Relaxed structures: P4/mmm CoPt(001) on P-3m1 ZrS2(0001)

5 cells of CoPt(001) on 3 of ZrS2(0001), with [110] along [11-20]; the film is strained by +1.1% and −2.7% in the plane and +0.8% along its normal. The learned potential PET-MAD placed the film on the substrate, for up to three pairs of terminations. DFT then relaxed up to 6 Å on each side of the interface, with the rest of the substrate held and the rest of the film rigid, and the same atoms of each slab alone.

The interface (20 Co, 20 Pt, 24 S and 12 Zr atoms), relaxed in r2SCAN+rVV10:
76
Lattice="3.6779 0 0 -1.8389 9.5554 0 0 0 50.4" pbc="T T F"
S 1.838 1.054 7.631
S -0.001 4.239 7.631
S 1.838 7.425 7.631
Zr 1.835 3.173 9.07
Zr -0.004 6.358 9.07
Zr 1.835 9.543 9.07
S 0 2.119 10.503
S 1.839 5.305 10.503
S 0 8.49 10.503
S 1.839 1.062 13.425
S 0 4.247 13.425
S 1.839 7.432 13.425
Zr 0 0 14.866
Zr 1.839 3.185 14.866
Zr 0 6.37 14.866
S 0 2.123 16.307
S 1.839 5.309 16.307
S 0 8.494 16.307
S 1.839 1.062 19.282
S 0 4.247 19.282
S 1.839 7.432 19.282
Zr 0 0 20.723
Zr 1.839 3.185 20.723
Zr 0 6.37 20.723
S 0 2.123 22.163
S 1.839 5.309 22.163
S 0 8.494 22.163
S 1.817 1.025 24.927
S 0.052 4.398 24.99
S 1.932 7.356 25.166
Zr 1.887 3.192 26.227
Zr 1.791 9.543 26.365
Zr 0.099 6.402 26.707
S 0.048 2.183 27.791
S 1.941 5.096 27.963
S -0.034 8.666 27.962
Co 2.788 0.057 29.748
Co 2.733 3.739 29.708
Co 0.831 5.808 29.734
Co -0.937 7.579 29.717
Co 0.891 1.902 29.834
Pt 2.715 1.919 31.629
Pt 0.882 3.843 31.571
Pt -0.951 5.742 31.582
Pt 0.899 7.65 31.586
Pt -0.938 9.55 31.599
Co 0.884 1.925 33.474
Co 2.725 3.85 33.451
Co 0.891 5.739 33.472
Co -0.946 7.651 33.47
Co 0.904 9.532 33.461
Pt 0.893 0.007 35.336
Pt 2.732 1.919 35.336
Pt 0.893 3.83 35.336
Pt -0.946 5.741 35.336
Pt 0.893 7.652 35.336
Co 2.732 0.007 37.207
Co 0.893 1.919 37.207
Co 2.732 3.83 37.207
Co 0.893 5.741 37.207
Co -0.946 7.652 37.207
Pt 0.893 0.007 39.078
Pt 2.732 1.919 39.078
Pt 0.893 3.83 39.078
Pt -0.946 5.741 39.078
Pt 0.893 7.652 39.078
Co 2.732 0.007 40.949
Co 0.893 1.919 40.949
Co 2.732 3.83 40.949
Co 0.893 5.741 40.949
Co -0.946 7.652 40.949
Pt 0.893 0.007 42.82
Pt 2.732 1.919 42.82
Pt 0.893 3.83 42.82
Pt -0.946 5.741 42.82
Pt 0.893 7.652 42.82

The strained slab of P4/mmm CoPt(001) alone (20 Co and 20 Pt atoms), relaxed in r2SCAN+rVV10:
40
Lattice="3.6779 0 0 -1.8389 9.5554 0 0 0 26.88" pbc="T T F"
Co 2.733 0.018 6.934
Co 0.894 1.929 6.934
Co 2.733 3.84 6.934
Co 0.894 5.751 6.934
Co -0.944 7.662 6.934
Pt 0.894 0.018 8.767
Pt 2.733 1.929 8.767
Pt 0.894 3.84 8.767
Pt -0.944 5.751 8.767
Pt 0.895 7.662 8.767
Co 2.734 0.018 10.628
Co 0.894 1.929 10.628
Co 2.733 3.84 10.628
Co 0.894 5.751 10.628
Co -0.944 7.662 10.628
Pt 0.894 0.018 12.505
Pt 2.733 1.929 12.505
Pt 0.894 3.84 12.505
Pt -0.944 5.751 12.505
Pt 0.894 7.662 12.505
Co 2.734 0.018 14.376
Co 0.894 1.929 14.376
Co 2.733 3.84 14.376
Co 0.894 5.751 14.376
Co -0.944 7.662 14.376
Pt 0.894 0.018 16.247
Pt 2.733 1.929 16.247
Pt 0.894 3.84 16.247
Pt -0.944 5.751 16.247
Pt 0.894 7.662 16.247
Co 2.734 0.018 18.118
Co 0.894 1.929 18.118
Co 2.733 3.84 18.118
Co 0.894 5.751 18.118
Co -0.944 7.662 18.118
Pt 0.894 0.018 19.989
Pt 2.733 1.929 19.989
Pt 0.894 3.84 19.989
Pt -0.944 5.751 19.989
Pt 0.894 7.662 19.989

The interface (20 Co, 20 Pt, 24 S and 12 Zr atoms), relaxed in r2SCAN+rVV10:
76
Lattice="3.6779 0 0 -1.8389 9.5554 0 0 0 50.4" pbc="T T F"
S 1.838 1.054 7.446
S -0.001 4.239 7.446
S 1.838 7.425 7.446
Zr 1.835 3.173 8.885
Zr -0.004 6.358 8.885
Zr 1.835 9.543 8.885
S 0 2.119 10.318
S 1.839 5.305 10.318
S 0 8.49 10.318
S 1.839 1.062 13.24
S 0 4.247 13.24
S 1.839 7.432 13.24
Zr 0 0 14.681
Zr 1.839 3.185 14.681
Zr 0 6.37 14.681
S 0 2.123 16.122
S 1.839 5.309 16.122
S 0 8.494 16.122
S 1.839 1.062 19.097
S 0 4.247 19.097
S 1.839 7.432 19.097
Zr 0 0 20.538
Zr 1.839 3.185 20.538
Zr 0 6.37 20.538
S 0 2.123 21.978
S 1.839 5.309 21.978
S 0 8.494 21.978
S 0.035 4.218 24.703
S 1.899 7.624 24.897
S 1.889 0.902 25.131
Zr 1.869 3.173 26.121
Zr 0.053 6.361 26.064
Zr 0.041 0.018 26.738
S 1.944 5.295 27.565
S 0.008 2.367 27.765
S 0.054 8.19 27.865
Pt 2.527 1.385 29.937
Pt 2.499 5.219 29.916
Pt -1.167 9.057 29.866
Pt 0.682 3.303 29.951
Pt 0.678 7.125 29.988
Co 0.712 1.372 31.736
Co 2.515 3.326 31.748
Co 0.66 5.205 31.739
Co 0.722 9.054 31.729
Co -1.159 7.101 31.76
Pt 2.533 1.391 33.638
Pt 0.691 3.298 33.633
Pt 0.69 7.126 33.634
Pt -1.144 9.034 33.632
Pt 2.527 5.213 33.651
Co 0.691 1.39 35.494
Co 2.53 3.301 35.494
Co 0.691 5.212 35.494
Co -1.148 7.123 35.494
Co 0.691 9.034 35.494
Pt 2.53 1.39 37.365
Pt 0.691 3.301 37.365
Pt 2.53 5.212 37.365
Pt 0.691 7.123 37.365
Pt -1.148 9.034 37.365
Co 0.691 1.39 39.236
Co 2.53 3.301 39.236
Co 0.691 5.212 39.236
Co -1.148 7.123 39.236
Co 0.691 9.034 39.236
Pt 2.53 1.39 41.107
Pt 0.691 3.301 41.107
Pt 2.53 5.212 41.107
Pt 0.691 7.123 41.107
Pt -1.148 9.034 41.107
Co 0.691 1.39 42.978
Co 2.53 3.301 42.978
Co 0.691 5.212 42.978
Co -1.148 7.123 42.978
Co 0.691 9.034 42.978

The strained slab of P4/mmm CoPt(001) alone (20 Co and 20 Pt atoms), relaxed in r2SCAN+rVV10:
40
Lattice="3.6779 0 0 -1.8389 9.5554 0 0 0 26.88" pbc="T T F"
Pt 2.539 1.394 6.954
Pt 0.7 3.305 6.954
Pt 2.539 5.216 6.954
Pt 0.7 7.128 6.954
Pt -1.139 9.039 6.954
Co 0.7 1.394 8.738
Co 2.539 3.305 8.738
Co 0.7 5.216 8.738
Co -1.139 7.128 8.738
Co 0.7 9.039 8.738
Pt 2.539 1.394 10.651
Pt 0.7 3.305 10.651
Pt 2.539 5.216 10.651
Pt 0.7 7.128 10.651
Pt -1.139 9.039 10.651
Co 0.7 1.394 12.505
Co 2.538 3.305 12.505
Co 0.7 5.216 12.505
Co -1.139 7.128 12.505
Co 0.7 9.039 12.505
Pt 2.538 1.394 14.376
Pt 0.7 3.305 14.376
Pt 2.538 5.216 14.376
Pt 0.7 7.128 14.376
Pt -1.139 9.039 14.376
Co 0.7 1.394 16.247
Co 2.538 3.305 16.247
Co 0.7 5.216 16.247
Co -1.139 7.128 16.247
Co 0.7 9.039 16.247
Pt 2.538 1.394 18.118
Pt 0.7 3.305 18.118
Pt 2.538 5.216 18.118
Pt 0.7 7.128 18.118
Pt -1.139 9.039 18.118
Co 0.7 1.394 19.989
Co 2.538 3.305 19.989
Co 0.7 5.216 19.989
Co -1.139 7.128 19.989
Co 0.7 9.039 19.989
